Relaxed structures from a DFT study of CH3Cl adsorbed on Al-terminated Al3Ti(110)

They can include metastable forms and reference structures, such as a clean host or a free molecule. Learned potentials proposed many of the starting structures, and made any amorphous part.

A slab (Al66CClH3Ti18), relaxed in rev-vdW-DF2 with the first 48 atoms held:
89
Lattice="10.842 0 0 -2.7105 12.9145 0 0 0 25" pbc="T T F"
Al 1.355 2.152 6
Al 4.066 2.152 6
Al 6.776 2.152 6
Al 9.487 2.152 6
Al -1.355 6.457 6
Al 1.355 6.457 6
Al 4.066 6.457 6
Al 6.776 6.457 6
Al -1.355 10.762 6
Al 1.355 10.762 6
Al 4.066 10.762 6
Al 6.776 10.762 6
Al 0 0 7.355
Ti 2.711 0 7.355
Al 5.421 0 7.355
Ti 8.132 0 7.355
Ti 0 4.305 7.355
Al 2.71 4.305 7.355
Ti 5.421 4.305 7.355
Al 8.132 4.305 7.355
Al 0 8.61 7.355
Ti 2.711 8.61 7.355
Al 5.421 8.61 7.355
Ti 8.131 8.61 7.355
Al 1.355 2.152 8.71
Al 4.066 2.152 8.71
Al 6.776 2.152 8.71
Al 9.487 2.152 8.71
Al -1.355 6.457 8.71
Al 1.355 6.457 8.71
Al 4.066 6.457 8.71
Al 6.776 6.457 8.71
Al -1.355 10.762 8.71
Al 1.355 10.762 8.71
Al 4.066 10.762 8.71
Al 6.776 10.762 8.71
Ti 0 0 10.066
Al 2.711 0 10.066
Ti 5.421 0 10.066
Al 8.132 0 10.066
Al 0 4.305 10.066
Ti 2.71 4.305 10.066
Al 5.421 4.305 10.066
Ti 8.132 4.305 10.066
Ti 0 8.61 10.066
Al 2.711 8.61 10.066
Ti 5.421 8.61 10.066
Al 8.131 8.61 10.066
Al 1.355 2.151 11.398
Al 4.066 2.153 11.403
Al 6.778 2.154 11.397
Al 9.487 2.152 11.407
Al -1.354 6.458 11.408
Al 1.356 6.457 11.41
Al 4.066 6.456 11.409
Al 6.776 6.457 11.409
Al -1.355 10.763 11.409
Al 1.355 10.763 11.41
Al 4.065 10.762 11.409
Al 6.776 10.761 11.407
Ti 2.709 0.007 12.783
Ti 0.002 4.304 12.781
Ti 5.425 4.299 12.781
Ti 2.711 8.609 12.784
Ti 8.132 8.61 12.784
Ti 5.421 12.913 12.778
Al 5.418 0.005 12.975
Al 2.715 4.294 12.974
Al 8.136 4.309 12.957
Al 0.001 8.611 12.964
Al 5.422 8.609 12.961
Al 8.129 12.909 12.956
Al 1.346 2.142 14.041
Al 6.789 2.152 14.032
Al 4.069 2.154 14.096
Al 9.488 2.152 14.059
Al -1.353 6.457 14.062
Al 1.357 6.457 14.063
Al 4.069 6.456 14.059
Al 6.777 6.457 14.059
Al -1.352 10.766 14.062
Al 1.354 10.766 14.063
Al 4.066 10.76 14.062
Al 6.776 10.762 14.061
H 5.501 4.09 16.428
Cl 3.957 2.345 16.889
C 5.178 3.596 17.353
H 6.011 3.082 17.843
H 4.684 4.298 18.03

A slab (Al66CClH3Ti18), relaxed in rev-vdW-DF2 with the first 48 atoms held:
89
Lattice="10.842 0 0 -2.7105 12.9145 0 0 0 25" pbc="T T F"
Al 1.355 2.152 6
Al 4.066 2.152 6
Al 6.776 2.152 6
Al 9.487 2.152 6
Al -1.355 6.457 6
Al 1.355 6.457 6
Al 4.066 6.457 6
Al 6.776 6.457 6
Al -1.355 10.762 6
Al 1.355 10.762 6
Al 4.066 10.762 6
Al 6.776 10.762 6
Al 0 0 7.355
Ti 2.711 0 7.355
Al 5.421 0 7.355
Ti 8.132 0 7.355
Ti 0 4.305 7.355
Al 2.71 4.305 7.355
Ti 5.421 4.305 7.355
Al 8.132 4.305 7.355
Al 0 8.61 7.355
Ti 2.711 8.61 7.355
Al 5.421 8.61 7.355
Ti 8.131 8.61 7.355
Al 1.355 2.152 8.71
Al 4.066 2.152 8.71
Al 6.776 2.152 8.71
Al 9.487 2.152 8.71
Al -1.355 6.457 8.71
Al 1.355 6.457 8.71
Al 4.066 6.457 8.71
Al 6.776 6.457 8.71
Al -1.355 10.762 8.71
Al 1.355 10.762 8.71
Al 4.066 10.762 8.71
Al 6.776 10.762 8.71
Ti 0 0 10.066
Al 2.711 0 10.066
Ti 5.421 0 10.066
Al 8.132 0 10.066
Al 0 4.305 10.066
Ti 2.71 4.305 10.066
Al 5.421 4.305 10.066
Ti 8.132 4.305 10.066
Ti 0 8.61 10.066
Al 2.711 8.61 10.066
Ti 5.421 8.61 10.066
Al 8.131 8.61 10.066
Al 1.356 2.153 11.409
Al 4.066 2.153 11.41
Al 6.775 2.152 11.408
Al 9.488 2.152 11.408
Al -1.355 6.457 11.407
Al 1.354 6.458 11.398
Al 4.066 6.457 11.403
Al 6.777 6.456 11.398
Al -1.356 10.763 11.408
Al 1.356 10.762 11.408
Al 4.065 10.761 11.411
Al 6.776 10.762 11.409
Ti 2.711 0.001 12.784
Ti 0.001 4.305 12.782
Ti 5.424 4.311 12.781
Ti 2.709 8.602 12.783
Ti 8.131 8.611 12.779
Ti 5.421 12.913 12.784
Al 0 0.001 12.961
Al 2.714 4.315 12.973
Al 8.135 4.301 12.958
Al -0.003 8.615 12.956
Al 5.418 8.604 12.975
Al 2.711 12.913 12.963
Al 1.344 6.468 14.041
Al 6.788 6.457 14.035
Al 1.357 2.153 14.062
Al 4.069 2.152 14.06
Al 6.776 2.152 14.058
Al 9.487 2.153 14.063
Al -1.356 6.458 14.058
Al 4.067 6.455 14.094
Al -1.355 10.762 14.062
Al 1.358 10.758 14.061
Al 4.063 10.758 14.065
Al 6.776 10.764 14.061
H 5.448 4.479 16.396
Cl 3.941 6.248 16.884
C 5.086 4.924 17.333
H 4.527 4.196 17.928
H 5.904 5.37 17.906

A slab (Al66CClH3Ti18), relaxed in rev-vdW-DF2 with the first 48 atoms held:
89
Lattice="10.842 0 0 -2.7105 12.9145 0 0 0 25" pbc="T T F"
Al 1.355 2.152 6
Al 4.066 2.152 6
Al 6.776 2.152 6
Al 9.487 2.152 6
Al -1.355 6.457 6
Al 1.355 6.457 6
Al 4.066 6.457 6
Al 6.776 6.457 6
Al -1.355 10.762 6
Al 1.355 10.762 6
Al 4.066 10.762 6
Al 6.776 10.762 6
Al 0 0 7.355
Ti 2.711 0 7.355
Al 5.421 0 7.355
Ti 8.132 0 7.355
Ti 0 4.305 7.355
Al 2.71 4.305 7.355
Ti 5.421 4.305 7.355
Al 8.132 4.305 7.355
Al 0 8.61 7.355
Ti 2.711 8.61 7.355
Al 5.421 8.61 7.355
Ti 8.131 8.61 7.355
Al 1.355 2.152 8.71
Al 4.066 2.152 8.71
Al 6.776 2.152 8.71
Al 9.487 2.152 8.71
Al -1.355 6.457 8.71
Al 1.355 6.457 8.71
Al 4.066 6.457 8.71
Al 6.776 6.457 8.71
Al -1.355 10.762 8.71
Al 1.355 10.762 8.71
Al 4.066 10.762 8.71
Al 6.776 10.762 8.71
Ti 0 0 10.066
Al 2.711 0 10.066
Ti 5.421 0 10.066
Al 8.132 0 10.066
Al 0 4.305 10.066
Ti 2.71 4.305 10.066
Al 5.421 4.305 10.066
Ti 8.132 4.305 10.066
Ti 0 8.61 10.066
Al 2.711 8.61 10.066
Ti 5.421 8.61 10.066
Al 8.131 8.61 10.066
Al 1.355 2.152 11.407
Al 4.065 2.153 11.398
Al 6.777 2.152 11.403
Al 9.488 2.151 11.399
Al -1.356 6.457 11.408
Al 1.354 6.458 11.408
Al 4.066 6.457 11.408
Al 6.776 6.456 11.411
Al -1.354 10.762 11.408
Al 1.356 10.763 11.41
Al 4.066 10.763 11.409
Al 6.776 10.762 11.408
Ti 2.712 0 12.782
Ti 8.135 0.006 12.781
Ti 0 4.306 12.779
Ti 5.419 4.297 12.782
Ti 2.711 8.61 12.784
Ti 8.132 8.608 12.784
Al 5.425 0.01 12.974
Al 2.708 4.31 12.956
Al 8.129 4.299 12.974
Al 0 8.61 12.961
Al 5.422 8.607 12.962
Al -2.707 12.91 12.958
Al 4.055 2.163 14.041
Al 9.498 2.151 14.037
Al 1.355 2.153 14.058
Al 6.777 2.151 14.094
Al -1.356 6.459 14.061
Al 1.356 6.457 14.062
Al 4.068 6.453 14.061
Al 6.773 6.453 14.065
Al -1.355 10.762 14.063
Al 1.357 10.762 14.062
Al 4.068 10.76 14.058
Al 6.776 10.761 14.058
H 8.14 0.156 16.375
Cl 6.676 1.951 16.898
C 7.723 0.538 17.316
H 4.377 12.705 17.8
H 8.509 0.895 17.988

A slab (Al66CClH3Ti18), relaxed in rev-vdW-DF2 with the first 48 atoms held:
89
Lattice="10.842 0 0 -2.7105 12.9145 0 0 0 25" pbc="T T F"
Al 1.355 2.152 6
Al 4.066 2.152 6
Al 6.776 2.152 6
Al 9.487 2.152 6
Al -1.355 6.457 6
Al 1.355 6.457 6
Al 4.066 6.457 6
Al 6.776 6.457 6
Al -1.355 10.762 6
Al 1.355 10.762 6
Al 4.066 10.762 6
Al 6.776 10.762 6
Al 0 0 7.355
Ti 2.711 0 7.355
Al 5.421 0 7.355
Ti 8.132 0 7.355
Ti 0 4.305 7.355
Al 2.71 4.305 7.355
Ti 5.421 4.305 7.355
Al 8.132 4.305 7.355
Al 0 8.61 7.355
Ti 2.711 8.61 7.355
Al 5.421 8.61 7.355
Ti 8.131 8.61 7.355
Al 1.355 2.152 8.71
Al 4.066 2.152 8.71
Al 6.776 2.152 8.71
Al 9.487 2.152 8.71
Al -1.355 6.457 8.71
Al 1.355 6.457 8.71
Al 4.066 6.457 8.71
Al 6.776 6.457 8.71
Al -1.355 10.762 8.71
Al 1.355 10.762 8.71
Al 4.066 10.762 8.71
Al 6.776 10.762 8.71
Ti 0 0 10.066
Al 2.711 0 10.066
Ti 5.421 0 10.066
Al 8.132 0 10.066
Al 0 4.305 10.066
Ti 2.71 4.305 10.066
Al 5.421 4.305 10.066
Ti 8.132 4.305 10.066
Ti 0 8.61 10.066
Al 2.711 8.61 10.066
Ti 5.421 8.61 10.066
Al 8.131 8.61 10.066
Al 1.354 2.152 11.408
Al 4.066 2.152 11.409
Al 6.776 2.154 11.409
Al 9.486 2.153 11.41
Al -1.354 6.458 11.397
Al 1.355 6.457 11.407
Al 4.064 6.456 11.398
Al 6.776 6.457 11.403
Al -1.356 10.762 11.409
Al 1.356 10.763 11.407
Al 4.066 10.762 11.409
Al 6.777 10.761 11.41
Ti 2.71 -0.001 12.784
Ti 8.131 0 12.784
Ti -0.001 4.306 12.781
Ti 5.418 4.31 12.781
Ti 2.711 8.611 12.779
Ti 8.133 8.602 12.782
Al 5.42 0 12.96
Al 2.707 4.3 12.957
Al 8.128 4.316 12.974
Al 0.003 8.616 12.956
Al 5.424 8.604 12.975
Al -2.711 12.913 12.963
Al -1.345 6.468 14.04
Al 4.055 6.457 14.035
Al 1.354 2.152 14.062
Al 4.065 2.153 14.059
Al 6.774 2.152 14.058
Al 9.486 2.152 14.063
Al 1.356 6.458 14.059
Al 6.775 6.456 14.095
Al -1.358 10.758 14.062
Al 1.356 10.762 14.061
Al 4.066 10.764 14.062
Al 6.778 10.758 14.063
H 5.418 4.467 16.398
Cl 6.895 6.259 16.891
C 5.771 4.914 17.336
H 6.341 4.194 17.93
H 4.946 5.347 17.908

A slab (Al66CClH3Ti18), relaxed in rev-vdW-DF2 with the first 48 atoms held:
89
Lattice="10.842 0 0 -2.7105 12.9145 0 0 0 25" pbc="T T F"
Al 1.355 2.152 6
Al 4.066 2.152 6
Al 6.776 2.152 6
Al 9.487 2.152 6
Al -1.355 6.457 6
Al 1.355 6.457 6
Al 4.066 6.457 6
Al 6.776 6.457 6
Al -1.355 10.762 6
Al 1.355 10.762 6
Al 4.066 10.762 6
Al 6.776 10.762 6
Al 0 0 7.355
Ti 2.711 0 7.355
Al 5.421 0 7.355
Ti 8.132 0 7.355
Ti 0 4.305 7.355
Al 2.71 4.305 7.355
Ti 5.421 4.305 7.355
Al 8.132 4.305 7.355
Al 0 8.61 7.355
Ti 2.711 8.61 7.355
Al 5.421 8.61 7.355
Ti 8.131 8.61 7.355
Al 1.355 2.152 8.71
Al 4.066 2.152 8.71
Al 6.776 2.152 8.71
Al 9.487 2.152 8.71
Al -1.355 6.457 8.71
Al 1.355 6.457 8.71
Al 4.066 6.457 8.71
Al 6.776 6.457 8.71
Al -1.355 10.762 8.71
Al 1.355 10.762 8.71
Al 4.066 10.762 8.71
Al 6.776 10.762 8.71
Ti 0 0 10.066
Al 2.711 0 10.066
Ti 5.421 0 10.066
Al 8.132 0 10.066
Al 0 4.305 10.066
Ti 2.71 4.305 10.066
Al 5.421 4.305 10.066
Ti 8.132 4.305 10.066
Ti 0 8.61 10.066
Al 2.711 8.61 10.066
Ti 5.421 8.61 10.066
Al 8.131 8.61 10.066
Al 1.355 2.152 11.407
Al 4.064 2.154 11.398
Al 6.776 2.153 11.403
Al 9.488 2.152 11.398
Al -1.356 6.457 11.409
Al 1.354 6.458 11.408
Al 4.066 6.458 11.408
Al 6.776 6.456 11.409
Al -1.354 10.761 11.408
Al 1.356 10.762 11.408
Al 4.066 10.763 11.411
Al 6.776 10.763 11.408
Ti 8.133 0.008 12.782
Ti -0.001 4.304 12.782
Ti 5.418 4.299 12.781
Ti 2.71 8.612 12.784
Ti 8.131 8.609 12.784
Ti 0 12.913 12.779
Al 5.424 0.005 12.974
Al 2.707 4.309 12.958
Al 8.128 4.295 12.974
Al 0 8.609 12.961
Al 5.42 8.612 12.963
Al -2.708 12.909 12.956
Al 9.497 2.142 14.041
Al 4.054 2.153 14.036
Al 1.356 2.152 14.058
Al 6.775 2.154 14.094
Al 1.355 6.457 14.063
Al 4.066 6.458 14.058
Al 6.774 6.458 14.059
Al 9.485 6.457 14.062
Al -1.356 10.762 14.062
Al 1.356 10.761 14.061
Al 4.069 10.766 14.064
Al 6.774 10.766 14.061
H 5.408 4.141 16.386
Cl 6.88 2.348 16.891
C 5.798 3.729 17.326
H 6.405 4.465 17.86
H 4.994 3.337 17.954
